Relaxed crystal structures

CuNpSe2 (P21/c), relaxed in r2SCAN:
{"group": "P2_1/c", "cell": {"a": 6.723, "b": 7.452, "c": 7.168, "beta": 97.39}, "sites": [["Cu", "4e", 0.0712, 0.1556, 0.0474], ["Np", "4e", 0.3065, 0.5508, 0.1942], ["Se", "4e", 0.0935, 0.6139, 0.7812], ["Se", "4e", 0.4169, 0.2229, 1.0016]]}

CuNpS2 (P21/c), relaxed in r2SCAN:
{"group": "P2_1/c", "cell": {"a": 6.478, "b": 7.149, "c": 6.842, "beta": 98.4}, "sites": [["Cu", "4e", 0.0792, 0.1571, 0.053], ["Np", "4e", 0.3078, 0.5548, 0.193], ["S", "4e", 0.0862, 0.6166, 0.7797], ["S", "4e", 0.4156, 0.2249, 1.0013]]}

CuNpTe2 (P21/c), relaxed in r2SCAN:
{"group": "P2_1/c", "cell": {"a": 7.15, "b": 7.991, "c": 7.627, "beta": 95.68}, "sites": [["Cu", "4e", 0.0644, 0.1481, 0.048], ["Np", "4e", 0.3045, 0.5475, 0.1927], ["Te", "4e", 0.099, 0.6131, 0.7791], ["Te", "4e", 0.4162, 0.2169, 1.0041]]}

AgNpSe2 (P21/c), relaxed in r2SCAN:
{"group": "P2_1/c", "cell": {"a": 7.071, "b": 7.595, "c": 7.402, "beta": 99.72}, "sites": [["Ag", "4e", 0.1027, 0.1531, 0.0532], ["Np", "4e", 0.3009, 0.5495, 0.1978], ["Se", "4e", 0.0962, 0.6141, 0.799], ["Se", "4e", 0.4439, 0.2334, 0.9953]]}

NdCuTe2 (P21/c), relaxed in r2SCAN:
{"group": "P2_1/c", "cell": {"a": 7.176, "b": 8.014, "c": 7.648, "beta": 95.29}, "sites": [["Cu", "4e", 0.0649, 0.148, 0.0493], ["Nd", "4e", 0.3046, 0.5442, 0.1979], ["Te", "4e", 0.0986, 0.6137, 0.7772], ["Te", "4e", 0.4167, 0.2186, 0.0047]]}
